Relaxed structures: P-4m2 InGaAs2(112) [zincblende (110)] on P63/mmc WSe2(0001)

2 cells of InGaAs2(112) on 10 of WSe2(0001), with [1-10] along [1-100]; the film is strained by −0.9% and −2.1% in the plane and +1.2% along its normal. The learned potential PET-MAD placed the film on the substrate, for up to three pairs of terminations. DFT then relaxed up to 6 Å on each side of the interface, with the rest of the substrate held and the rest of the film rigid, and the same atoms of each slab alone.

The interface (44 As, 22 Ga, 22 In, 80 Se and 40 W atoms), relaxed in r2SCAN+rVV10:
208
Lattice="0 5.7146 0 -16.4966 0 0 0 0 61.44" pbc="T T F"
Se -14.841 0.946 6.746
Se -11.541 0.946 6.746
Se -8.242 0.946 6.746
Se -4.942 0.946 6.746
Se -1.643 0.946 6.746
Se -16.49 3.803 6.746
Se -13.191 3.803 6.746
Se -9.892 3.803 6.746
Se -6.592 3.803 6.746
Se -3.293 3.803 6.746
W -16.493 1.898 8.409
W -13.194 1.898 8.409
W -9.894 1.898 8.409
W -6.595 1.898 8.409
W -3.296 1.898 8.409
W -14.843 4.755 8.409
W -11.544 4.755 8.409
W -8.245 4.755 8.409
W -4.945 4.755 8.409
W -1.646 4.755 8.409
Se -14.843 0.945 10.07
Se -11.544 0.945 10.07
Se -8.245 0.945 10.07
Se -4.945 0.945 10.07
Se -1.646 0.945 10.07
Se -16.493 3.803 10.07
Se -13.193 3.803 10.07
Se -9.894 3.803 10.07
Se -6.595 3.803 10.07
Se -3.296 3.803 10.07
Se -13.197 1.905 13.386
Se -9.898 1.905 13.386
Se -6.599 1.905 13.386
Se -3.299 1.905 13.386
Se 0 1.905 13.386
Se -14.847 4.762 13.386
Se -11.548 4.762 13.386
Se -8.248 4.762 13.386
Se -4.949 4.762 13.386
Se -1.65 4.762 13.386
W -14.847 0.952 15.052
W -11.548 0.952 15.052
W -8.248 0.952 15.052
W -4.949 0.952 15.052
W -1.65 0.952 15.052
W -13.197 3.81 15.052
W -9.898 3.81 15.052
W -6.599 3.81 15.052
W -3.299 3.81 15.052
W 0 3.81 15.052
Se -13.197 1.905 16.718
Se -9.898 1.905 16.718
Se -6.599 1.905 16.718
Se -3.299 1.905 16.718
Se 0 1.905 16.718
Se -14.847 4.762 16.718
Se -11.548 4.762 16.718
Se -8.248 4.762 16.718
Se -4.949 4.762 16.718
Se -1.65 4.762 16.718
Se -14.847 0.952 19.927
Se -11.548 0.952 19.927
Se -8.248 0.952 19.927
Se -4.949 0.952 19.927
Se -1.65 0.952 19.927
Se -13.197 3.81 19.927
Se -9.898 3.81 19.927
Se -6.599 3.81 19.927
Se -3.299 3.81 19.927
Se 0 3.81 19.927
W -13.197 1.905 21.594
W -9.898 1.905 21.594
W -6.599 1.905 21.594
W -3.299 1.905 21.594
W 0 1.905 21.594
W -14.847 4.762 21.594
W -11.548 4.762 21.594
W -8.248 4.762 21.594
W -4.949 4.762 21.594
W -1.65 4.762 21.594
Se -14.847 0.952 23.26
Se -11.548 0.952 23.26
Se -8.248 0.952 23.26
Se -4.949 0.952 23.26
Se -1.65 0.952 23.26
Se -13.197 3.81 23.26
Se -9.898 3.81 23.26
Se -6.599 3.81 23.26
Se -3.299 3.81 23.26
Se 0 3.81 23.26
Se -13.225 1.902 26.535
Se -9.922 1.907 26.537
Se -6.624 1.921 26.547
Se -3.328 1.923 26.545
Se -0.03 1.913 26.539
Se -14.877 4.773 26.526
Se -11.574 4.772 26.523
Se -8.272 4.777 26.534
Se -4.978 4.784 26.541
Se -1.677 4.781 26.535
W -14.877 0.956 28.205
W -11.574 0.954 28.206
W -8.274 0.961 28.21
W -4.976 0.968 28.213
W -1.677 0.964 28.21
W -13.225 3.815 28.184
W -9.927 3.819 28.191
W -6.626 3.83 28.207
W -3.325 3.837 28.204
W -0.026 3.823 28.196
Se -13.227 1.916 29.867
Se -9.924 1.921 29.867
Se -6.625 1.929 29.875
Se -3.326 1.937 29.863
Se -0.028 1.923 29.872
Se -14.865 4.76 29.857
Se -11.581 4.755 29.854
Se -8.288 4.768 29.868
Se -4.977 4.778 29.883
Se -1.667 4.773 29.873
As -11.175 0.513 32.998
As -2.953 0.502 32.981
As -15.583 0.262 33.153
As -7.31 0.271 33.161
In -13.428 1.629 33.632
In -5.176 1.646 33.667
Ga -9.204 1.629 33.818
Ga -0.977 1.624 33.8
In -11.341 4.921 35.287
In -3.083 4.929 35.289
As -9.174 3.471 35.375
As -0.93 3.463 35.365
Ga -15.431 4.897 35.369
Ga -7.185 4.907 35.38
As -13.472 3.429 35.502
As -5.219 3.448 35.523
As -15.387 0.583 37.417
As -7.138 0.591 37.423
Ga -13.393 2.013 37.533
In -9.308 2.018 37.544
Ga -5.142 2.014 37.539
In -1.054 2.019 37.543
As -11.435 0.533 37.571
As -3.183 0.537 37.574
As -13.345 3.445 39.529
As -5.097 3.445 39.529
In -15.487 4.904 39.618
Ga -11.357 4.876 39.624
In -7.239 4.904 39.618
Ga -3.109 4.876 39.624
As -9.374 3.437 39.714
As -1.126 3.437 39.714
As -11.315 0.588 41.635
As -3.066 0.588 41.635
In -13.457 2.046 41.724
Ga -9.326 2.019 41.73
In -5.209 2.046 41.724
Ga -1.078 2.019 41.73
As -15.592 0.58 41.82
As -7.344 0.58 41.82
As -9.284 3.445 43.741
As -1.036 3.445 43.741
Ga -15.544 4.876 43.836
In -11.426 4.904 43.83
Ga -7.296 4.876 43.836
In -3.178 4.904 43.83
As -13.562 3.437 43.926
As -5.314 3.437 43.926
As -15.502 0.588 45.847
As -7.254 0.588 45.847
Ga -13.514 2.019 45.942
In -9.396 2.046 45.936
Ga -5.266 2.019 45.942
In -1.148 2.046 45.936
As -11.531 0.58 46.032
As -3.283 0.58 46.032
As -13.472 3.445 47.953
As -5.223 3.445 47.953
In -15.614 4.904 48.042
Ga -11.483 4.876 48.048
In -7.365 4.904 48.042
Ga -3.235 4.876 48.048
As -9.501 3.437 48.138
As -1.253 3.437 48.138
As -11.427 0.536 50.097
As -3.179 0.536 50.097
In -13.552 2.024 50.118
Ga -9.456 2.001 50.129
In -5.304 2.024 50.118
Ga -1.207 2.001 50.129
As -15.707 0.573 50.249
As -7.458 0.573 50.249
As -9.392 3.451 52.137
As -1.143 3.451 52.137
As -13.679 3.441 52.312
As -5.431 3.441 52.312
Ga -15.658 4.887 52.309
Ga -7.409 4.887 52.309
In -11.537 4.918 52.386
In -3.289 4.918 52.386
Ga -13.64 1.601 53.888
Ga -5.392 1.601 53.888
In -9.444 1.619 53.954
In -1.195 1.619 53.954
As -15.552 0.264 54.529
As -7.304 0.264 54.529
As -11.66 0.492 54.707
As -3.412 0.492 54.707

The strained slab of P-4m2 InGaAs2(112) [zincblende (110)] alone (44 As, 22 Ga and 22 In atoms), relaxed in r2SCAN+rVV10:
88
Lattice="0 5.7146 0 -16.4966 0 0 0 0 35.84" pbc="T T F"
As -11.205 0.501 7.042
As -2.957 0.502 7.042
As -15.57 0.254 7.231
As -7.322 0.254 7.23
In -13.429 1.609 7.79
In -5.181 1.609 7.789
Ga -9.226 1.6 7.888
Ga -0.978 1.601 7.888
In -11.338 4.916 9.352
In -3.09 4.916 9.352
As -9.187 3.446 9.453
As -0.939 3.446 9.453
Ga -15.446 4.888 9.45
Ga -7.198 4.888 9.45
As -13.474 3.438 9.617
As -5.226 3.437 9.616
As -15.397 0.575 11.502
As -7.149 0.574 11.502
Ga -13.399 2 11.63
In -9.315 2.009 11.634
Ga -5.151 2 11.629
In -1.067 2.009 11.634
As -11.44 0.521 11.651
As -3.192 0.521 11.651
As -13.358 3.436 13.617
As -5.11 3.436 13.617
In -15.5 4.894 13.706
Ga -11.37 4.867 13.712
In -7.252 4.894 13.706
Ga -3.122 4.867 13.712
As -9.387 3.428 13.801
As -1.139 3.428 13.801
As -11.328 0.579 15.723
As -3.079 0.579 15.723
In -13.47 2.037 15.812
Ga -9.339 2.01 15.818
In -5.221 2.037 15.812
Ga -1.091 2.01 15.818
As -15.605 0.571 15.907
As -7.357 0.571 15.907
As -9.297 3.436 17.829
As -1.049 3.436 17.829
Ga -15.557 4.867 17.924
In -11.439 4.894 17.918
Ga -7.309 4.867 17.924
In -3.191 4.894 17.918
As -13.575 3.428 18.013
As -5.327 3.428 18.013
As -15.515 0.579 19.935
As -7.267 0.579 19.935
Ga -13.527 2.01 20.03
In -9.409 2.037 20.023
Ga -5.279 2.01 20.03
In -1.161 2.037 20.023
As -11.544 0.571 20.119
As -3.296 0.571 20.119
As -13.484 3.436 22.041
As -5.236 3.436 22.041
In -15.627 4.894 22.129
Ga -11.496 4.867 22.136
In -7.378 4.894 22.129
Ga -3.248 4.867 22.136
As -9.514 3.428 22.225
As -1.266 3.428 22.225
As -11.44 0.527 24.184
As -3.191 0.527 24.184
In -13.565 2.015 24.206
Ga -9.469 1.992 24.217
In -5.317 2.015 24.206
Ga -1.22 1.992 24.217
As -15.719 0.564 24.337
As -7.471 0.564 24.337
As -9.405 3.442 26.225
As -1.156 3.442 26.225
As -13.692 3.432 26.4
As -5.444 3.432 26.4
Ga -15.671 4.877 26.397
Ga -7.422 4.877 26.397
In -11.55 4.909 26.474
In -3.301 4.909 26.474
Ga -13.653 1.592 27.976
In -9.457 1.61 28.042
Ga -5.405 1.592 27.976
In -1.208 1.61 28.042
As -15.565 0.255 28.617
As -7.317 0.255 28.617
As -11.673 0.483 28.795
As -3.425 0.483 28.795
